Relaxed structures: P4/mbm Hf3Si2(110) on P42/nmc ZrO2(101)

2 cells of Hf3Si2(110) on 3 of ZrO2(101), with [001] along [010]; the film is strained by −1.3% and −4.0% in the plane and +1.8% along its normal. The learned potential PET-MAD placed the film on the substrate, for up to three pairs of terminations. DFT then relaxed up to 6 Å on each side of the interface, with the rest of the substrate held and the rest of the film rigid, and the same atoms of each slab alone.

The interface (36 Hf, 84 O, 24 Si and 42 Zr atoms), relaxed in r2SCAN+rVV10:
186
Lattice="3.5958 0 0 0 18.9695 0 0 0 50.4" pbc="T T F"
O 1.778 5.756 7.626
O 1.778 12.079 7.626
O 1.778 18.402 7.626
O 0.002 2.259 7.842
O 0.002 8.582 7.842
O 0.002 14.905 7.842
Zr 1.793 1.315 8.456
Zr 1.793 7.638 8.456
Zr 1.793 13.961 8.456
Zr 0.019 4.576 8.572
Zr 0.019 10.899 8.572
Zr 0.019 17.222 8.572
O 1.805 3.701 9.145
O 1.805 10.024 9.145
O 1.805 16.347 9.145
O 3.587 0.112 9.404
O 3.587 6.436 9.404
O 3.587 12.759 9.404
O 1.793 1.536 10.54
O 1.793 7.86 10.54
O 1.793 14.183 10.54
O 0.005 4.298 10.808
O 0.005 10.621 10.808
O 0.005 16.944 10.808
Zr 1.799 3.415 11.401
Zr 1.799 9.738 11.401
Zr 1.799 16.061 11.401
Zr 0.002 0.289 11.455
Zr 0.002 6.612 11.455
Zr 0.002 12.935 11.455
O 1.799 5.743 12.027
O 1.799 12.066 12.027
O 1.799 18.39 12.027
O 3.595 2.171 12.307
O 3.595 8.495 12.307
O 3.595 14.818 12.307
O 1.798 3.611 13.49
O 1.798 9.934 13.49
O 1.798 16.257 13.49
O 0 0.022 13.785
O 0 6.346 13.785
O 0 12.669 13.785
Zr 0 2.328 14.377
Zr 1.798 5.489 14.377
Zr 0 8.651 14.377
Zr 1.798 11.812 14.377
Zr 0 14.974 14.377
Zr 1.798 18.136 14.377
O 1.798 1.471 14.969
O 1.798 7.795 14.969
O 1.798 14.118 14.969
O 0 4.206 15.264
O 0 10.53 15.264
O 0 16.853 15.264
O 1.798 5.655 16.448
O 1.798 11.979 16.448
O 1.798 18.302 16.448
O 0 2.067 16.743
O 0 8.39 16.743
O 0 14.714 16.743
Zr 1.798 1.211 17.335
Zr 0 4.372 17.335
Zr 1.798 7.534 17.335
Zr 0 10.696 17.335
Zr 1.798 13.857 17.335
Zr 0 17.019 17.335
O 1.798 3.516 17.927
O 1.798 9.839 17.927
O 1.798 16.163 17.927
O 0 6.251 18.222
O 0 12.575 18.222
O 0 18.898 18.222
O 1.798 1.377 19.406
O 1.798 7.7 19.406
O 1.798 14.023 19.406
O 0 4.112 19.701
O 0 10.435 19.701
O 0 16.759 19.701
Zr 0 0.094 20.293
Zr 1.798 3.256 20.293
Zr 0 6.417 20.293
Zr 1.798 9.579 20.293
Zr 0 12.741 20.293
Zr 1.798 15.902 20.293
O 1.798 5.561 20.885
O 1.798 11.884 20.885
O 1.798 18.207 20.885
O 0 1.973 21.179
O 0 8.296 21.179
O 0 14.619 21.179
O 1.798 9.713 22.317
O 1.798 3.407 22.387
O 1.798 16.147 22.422
O 0 6.051 22.635
O 0 12.452 22.632
O 3.595 18.884 22.805
Zr 1.798 11.573 23.15
Zr 0 2.186 23.186
Zr 3.595 8.363 23.221
Zr 1.798 5.356 23.341
Zr 0 14.845 23.285
Zr 1.798 17.945 23.451
O 1.798 7.5 23.665
O 1.798 13.926 23.78
O 1.798 1.386 24.009
O 0 10.224 24.029
O 0.001 4.021 24.23
O 3.595 16.743 24.262
O 1.798 11.629 25.188
O 1.798 5.615 25.506
O 0 14.555 25.495
O 1.798 18.117 25.641
O 3.595 8.102 25.711
Zr 3.595 10.375 26.047
O 0 2.126 26.148
Zr 1.798 13.53 26.074
Zr 1.798 1.112 26.215
Zr 0.001 4.504 26.259
Zr 0 16.55 26.475
O 0 12.351 26.707
Zr 1.796 7.512 26.757
O 1.797 9.666 26.853
O 1.798 15.693 27.033
O 1.799 3.663 27.237
O 0.003 6.063 27.731
O 0 17.763 28.172
Hf 3.595 2.439 28.393
Hf 0 12.382 28.683
Hf 1.798 9.782 29.015
Hf 1.798 0.074 29.086
Hf 1.797 4.932 29.055
Hf 1.798 14.699 29.057
Hf 0 7.358 29.711
Hf 0 16.823 30.034
Si 1.797 2.545 30.374
Si 1.798 12.122 30.511
Hf 3.595 4.24 31.543
Si 1.798 6.179 31.519
Si 1.798 8.53 31.531
Hf 3.595 0.954 31.616
Hf 3.595 10.453 31.669
Hf 0 13.758 31.701
Si 1.798 15.649 31.688
Si 1.798 18.01 31.654
Si 1.798 2.619 32.86
Si 1.798 12.094 32.91
Hf 0 7.34 33.324
Hf 0 16.847 33.406
Hf 1.797 0.237 34.143
Hf 1.799 4.983 34.142
Hf 1.797 9.722 34.143
Hf 1.799 14.468 34.142
Hf 3.595 2.611 34.908
Hf 3.595 12.095 34.908
Si 1.798 7.353 35.421
Si 1.798 16.838 35.421
Si 1.797 1.439 36.656
Si 1.798 3.783 36.658
Hf 0 5.706 36.658
Hf 3.595 9 36.658
Si 1.797 10.924 36.656
Si 1.798 13.268 36.658
Hf 0 15.191 36.658
Hf 3.595 18.485 36.658
Si 1.798 7.353 37.878
Si 1.798 16.838 37.878
Hf 3.594 2.612 38.414
Hf 3.594 12.097 38.414
Hf 1.795 0.246 39.146
Hf 1.795 4.974 39.147
Hf 1.795 9.73 39.146
Hf 1.795 14.459 39.147
Hf 3.595 7.354 39.927
Hf 3.595 16.839 39.927
Si 1.796 2.611 40.435
Si 1.796 12.095 40.435
Si 1.796 6.198 41.618
Si 1.797 8.51 41.619
Si 1.796 15.683 41.618
Si 1.797 17.994 41.619
Hf 3.594 0.959 41.701
Hf 3.593 4.261 41.704
Hf 3.594 10.444 41.701
Hf 3.593 13.746 41.704
Si 1.797 2.609 42.817
Si 1.797 12.094 42.817

The strained slab of P4/mbm Hf3Si2(110) alone (36 Hf and 24 Si atoms), relaxed in r2SCAN+rVV10:
60
Lattice="3.5958 0 0 0 18.9695 0 0 0 28" pbc="T T F"
Hf 0.005 2.646 6.791
Hf 0.005 12.13 6.791
Hf 1.803 0.247 7.457
Hf 1.803 5.043 7.457
Hf 1.803 9.732 7.457
Hf 1.803 14.527 7.457
Hf 0.005 7.388 8.294
Hf 0.005 16.872 8.294
Si 1.803 2.645 8.721
Si 1.803 12.13 8.721
Hf 0.005 1.004 9.947
Hf 0.005 4.286 9.947
Hf 0.005 10.489 9.947
Hf 0.005 13.771 9.947
Si 1.803 6.202 9.954
Si 1.803 8.573 9.955
Si 1.803 15.687 9.954
Si 1.803 18.058 9.955
Si 1.803 2.645 11.195
Si 1.803 12.13 11.195
Hf 0.005 7.387 11.709
Hf 0.005 16.872 11.709
Hf 1.802 0.272 12.48
Hf 1.804 5.018 12.479
Hf 1.802 9.757 12.48
Hf 1.804 14.503 12.479
Hf 0.005 2.646 13.246
Hf 0.005 12.13 13.246
Si 1.803 7.388 13.758
Si 1.803 16.872 13.758
Si 1.802 1.474 14.994
Si 1.803 3.818 14.996
Hf 0.005 5.741 14.996
Hf 0.004 9.035 14.995
Si 1.802 10.959 14.994
Si 1.803 13.303 14.996
Hf 0.005 15.226 14.996
Hf 0.004 18.519 14.995
Si 1.804 7.388 16.216
Si 1.804 16.872 16.216
Hf 0.003 2.647 16.752
Hf 0.003 12.132 16.752
Hf 1.801 0.28 17.483
Hf 1.8 5.008 17.485
Hf 1.801 9.765 17.483
Hf 1.8 14.493 17.485
Hf 0.004 7.389 18.265
Hf 0.004 16.874 18.265
Si 1.801 2.645 18.773
Si 1.801 12.13 18.773
Hf 0.003 0.993 20.038
Hf 0.002 4.296 20.041
Si 1.801 6.233 19.956
Si 1.802 8.544 19.957
Hf 0.003 10.478 20.038
Hf 0.002 13.781 20.041
Si 1.801 15.718 19.956
Si 1.802 18.029 19.957
Si 1.802 2.644 21.154
Si 1.802 12.129 21.154

The interface (36 Hf, 84 O, 24 Si and 42 Zr atoms), relaxed in r2SCAN+rVV10:
186
Lattice="3.5958 0 0 0 18.9695 0 0 0 48" pbc="T T F"
O 1.778 5.756 6.871
O 1.778 12.079 6.871
O 1.778 18.402 6.871
O 0.002 2.259 7.087
O 0.002 8.582 7.087
O 0.002 14.905 7.087
Zr 1.793 1.315 7.701
Zr 1.793 7.638 7.701
Zr 1.793 13.961 7.701
Zr 0.019 4.576 7.817
Zr 0.019 10.899 7.817
Zr 0.019 17.222 7.817
O 1.805 3.701 8.389
O 1.805 10.024 8.389
O 1.805 16.347 8.389
O 3.587 0.112 8.648
O 3.587 6.436 8.648
O 3.587 12.759 8.648
O 1.793 1.536 9.785
O 1.793 7.86 9.785
O 1.793 14.183 9.785
O 0.005 4.298 10.053
O 0.005 10.621 10.053
O 0.005 16.944 10.053
Zr 1.799 3.415 10.645
Zr 1.799 9.738 10.645
Zr 1.799 16.061 10.645
Zr 0.002 0.289 10.7
Zr 0.002 6.612 10.7
Zr 0.002 12.935 10.7
O 1.799 5.743 11.272
O 1.799 12.066 11.272
O 1.799 18.39 11.272
O 3.595 2.171 11.551
O 3.595 8.495 11.551
O 3.595 14.818 11.551
O 1.798 3.611 12.735
O 1.798 9.934 12.735
O 1.798 16.257 12.735
O 0 0.022 13.03
O 0 6.346 13.03
O 0 12.669 13.03
Zr 0 2.328 13.622
Zr 1.798 5.489 13.622
Zr 0 8.651 13.622
Zr 1.798 11.812 13.622
Zr 0 14.974 13.622
Zr 1.798 18.136 13.622
O 1.798 1.471 14.214
O 1.798 7.795 14.214
O 1.798 14.118 14.214
O 0 4.206 14.509
O 0 10.53 14.509
O 0 16.853 14.509
O 1.798 5.655 15.693
O 1.798 11.979 15.693
O 1.798 18.302 15.693
O 0 2.067 15.988
O 0 8.39 15.988
O 0 14.714 15.988
Zr 1.798 1.211 16.579
Zr 0 4.372 16.579
Zr 1.798 7.534 16.579
Zr 0 10.696 16.579
Zr 1.798 13.857 16.579
Zr 0 17.019 16.579
O 1.798 3.516 17.172
O 1.798 9.839 17.172
O 1.798 16.163 17.172
O 0 6.251 17.466
O 0 12.575 17.466
O 0 18.898 17.466
O 1.798 1.377 18.651
O 1.798 7.7 18.651
O 1.798 14.023 18.651
O 0 4.112 18.945
O 0 10.435 18.945
O 0 16.759 18.945
Zr 0 0.094 19.537
Zr 1.798 3.256 19.537
Zr 0 6.417 19.537
Zr 1.798 9.579 19.537
Zr 0 12.741 19.537
Zr 1.798 15.902 19.537
O 1.798 5.561 20.129
O 1.798 11.884 20.129
O 1.798 18.207 20.129
O 0 1.973 20.424
O 0 8.296 20.424
O 0 14.619 20.424
O 1.862 3.441 21.616
O 1.767 9.757 21.586
O 1.764 15.977 21.637
O 3.59 18.803 21.774
O 0.063 6.141 21.939
O 3.534 12.601 21.919
Zr 1.776 18.001 22.401
Zr 0.032 2.115 22.525
Zr 1.849 5.263 22.491
Zr 0.113 8.576 22.461
Zr 3.496 14.776 22.494
Zr 1.742 11.632 22.566
O 1.828 1.197 22.905
O 1.91 7.668 23.107
O 3.529 10.477 23.199
O 3.537 16.826 23.22
O 1.697 13.846 23.303
O 0.129 3.995 23.466
O 1.99 5.57 24.633
O 1.67 18.036 24.633
O 0.063 1.373 24.673
O 1.712 11.152 24.69
O 0.223 8.492 24.768
O 3.401 15.007 24.825
Zr 2.068 7.517 25.285
Zr 3.404 16.995 25.263
Zr 0.222 4.539 25.526
Zr 3.48 10.587 25.481
Zr 1.907 1.063 25.551
O 1.935 3.201 25.593
O 3.473 12.717 25.62
Zr 1.583 14.074 25.588
O 0.08 6.499 26.527
O 1.684 16.062 26.521
O 2.207 9.143 26.709
O 3.202 18.559 26.742
Si 2.449 3.192 27.35
Si 2.984 12.687 27.363
Hf 0.82 8.055 28.039
Hf 0.991 17.536 28.08
Hf 2.702 5.641 28.473
Hf 2.711 15.125 28.513
Hf 2.78 0.888 28.61
Hf 2.625 10.38 28.596
Hf 0.855 3.286 29.412
Hf 0.969 12.775 29.417
Si 2.646 7.992 29.915
Si 2.765 17.481 29.946
Hf 0.92 0.175 31.138
Si 2.695 2.093 31.121
Si 2.667 4.463 31.1
Hf 0.863 6.367 31.084
Hf 0.898 9.654 31.122
Si 2.719 11.573 31.119
Si 2.749 13.944 31.108
Hf 0.955 15.849 31.103
Si 2.69 8.006 32.367
Si 2.723 17.492 32.38
Hf 0.896 3.276 32.87
Hf 0.923 12.758 32.871
Hf 2.709 0.9 33.636
Hf 2.707 5.639 33.637
Hf 2.709 10.385 33.636
Hf 2.707 15.123 33.637
Hf 0.909 8.012 34.403
Hf 0.909 17.497 34.403
Si 2.708 3.27 34.915
Si 2.708 12.754 34.915
Hf 0.91 1.623 36.152
Hf 0.909 4.917 36.152
Si 2.707 6.841 36.151
Si 2.708 9.184 36.152
Hf 0.91 11.107 36.152
Hf 0.909 14.401 36.152
Si 2.707 16.325 36.151
Si 2.708 18.669 36.152
Si 2.708 3.269 37.393
Si 2.708 12.754 37.393
Hf 0.909 8.013 37.894
Hf 0.909 17.498 37.894
Hf 2.705 0.893 38.646
Hf 2.705 5.646 38.645
Hf 2.705 10.378 38.646
Hf 2.705 15.13 38.645
Hf 0.909 3.269 39.475
Hf 0.909 12.754 39.475
Si 2.705 8.011 39.975
Si 2.705 17.496 39.975
Hf 0.908 0.198 41.036
Hf 0.906 6.339 41.033
Hf 0.908 9.682 41.036
Hf 0.906 15.824 41.033
Si 2.705 2.095 41.183
Si 2.705 4.444 41.186
Si 2.705 11.579 41.183
Si 2.705 13.928 41.186

The strained slab of P4/mbm Hf3Si2(110) alone (36 Hf and 24 Si atoms), relaxed in r2SCAN+rVV10:
60
Lattice="3.5958 0 0 0 18.9695 0 0 0 26.88" pbc="T T F"
Si 2.707 3.295 6.491
Si 2.707 12.779 6.491
Hf 0.909 8.037 7.068
Hf 0.909 17.522 7.068
Hf 2.708 0.929 7.748
Hf 2.707 5.66 7.748
Hf 2.708 10.414 7.748
Hf 2.706 15.145 7.748
Hf 0.909 3.295 8.572
Hf 0.909 12.78 8.572
Si 2.707 8.037 9.023
Si 2.707 17.522 9.023
Hf 0.909 0.188 10.269
Si 2.707 2.107 10.277
Si 2.707 4.482 10.278
Hf 0.909 6.401 10.269
Hf 0.909 9.673 10.269
Si 2.707 11.592 10.277
Si 2.707 13.967 10.278
Hf 0.909 15.886 10.269
Si 2.707 8.037 11.516
Si 2.707 17.522 11.516
Hf 0.909 3.295 12.037
Hf 0.909 12.779 12.037
Hf 2.708 0.925 12.794
Hf 2.706 5.664 12.795
Hf 2.708 10.41 12.794
Hf 2.706 15.149 12.795
Hf 0.909 8.037 13.561
Hf 0.909 17.522 13.561
Si 2.707 3.295 14.073
Si 2.707 12.78 14.073
Hf 0.91 1.648 15.31
Hf 0.908 4.942 15.31
Si 2.706 6.866 15.309
Si 2.708 9.21 15.31
Hf 0.91 11.133 15.31
Hf 0.908 14.426 15.31
Si 2.706 16.35 15.309
Si 2.708 18.694 15.31
Si 2.708 3.295 16.551
Si 2.708 12.779 16.551
Hf 0.908 8.038 17.052
Hf 0.908 17.523 17.052
Hf 2.704 0.918 17.804
Hf 2.705 5.671 17.803
Hf 2.704 10.403 17.804
Hf 2.705 15.155 17.803
Hf 0.908 3.294 18.633
Hf 0.908 12.779 18.633
Si 2.705 8.036 19.133
Si 2.705 17.521 19.133
Hf 0.907 0.223 20.195
Hf 0.906 6.364 20.191
Hf 0.907 9.707 20.195
Hf 0.906 15.849 20.191
Si 2.704 2.12 20.341
Si 2.705 4.469 20.344
Si 2.704 11.605 20.341
Si 2.705 13.953 20.344
